Mg2MoN2Br (P-6m2)

This crystal was derived from Mg2MoN2Cl (P-6m2; itself a randomly generated crystal) by replacing Cl by Br.

We optimised the atoms and lattice with plane-wave PBEsol in Quantum ESPRESSO, keeping the symmetry. For comparison we relaxed it with the machine-learned potential PET-MAD-S 1.6 and revPBE (VASP).

Computing times, on virtual CPUs of a shared server
Method | k-points | One run
PBEsol (Quantum ESPRESSO) | 15×15×4 | 2.5 min on 4 CPUs
revPBE (VASP) | 15×15×4 | not given
rSCAN (VASP) | 15×15×4 | not given
PET-MAD-S 1.6 | n/a | under 1 s on 1 CPU
One run is the wall time to compute the 6-atom cell from scratch, at fixed geometry with those k-points, plus any analysis of its bands, orbitals and charges, which differs between methods.

A machine-learned potential finds that this structure, once disturbed, distorts and gains at least 215 meV per atom. The density of states is a broadened average over interpolated bands, and can be 20% or more from the value at the Fermi level itself. The orbitals' densities at the program's own Fermi level add up to more than the PBEsol density of states. Two such values in three are over 10% too low, and some by half. The formation energy's elemental references include the Br2 molecule.

The crystal is hexagonal (P-6m2). Its primitive cell in extended XYZ format, in Å:
6
Lattice="3.1148 0 0 -1.5574 2.6975 0 0 0 9.856" pbc="T T T"
N 0 1.798 6.203
N 0 1.798 3.653
Mg 0 0 7.347
Mg 0 0 2.509
Br 0 0 0
Mo 1.557 0.899 4.928

Property | PBEsol | PET-MAD-S 1.6 | revPBE
Formation energy (eV/atom) | −0.600 | −0.699 | n/a
Volume per atom (Å³) | 13.80 | 13.62 | 14.52
Density of states at E_F (states/eV per atom) | 0.37 | n/a | 0.40

It has no band gap in PBEsol.

At 0 K, PET-MAD-S 1.6 finds it unstable, with imaginary vibration at the zone centre (down to 57i cm⁻¹).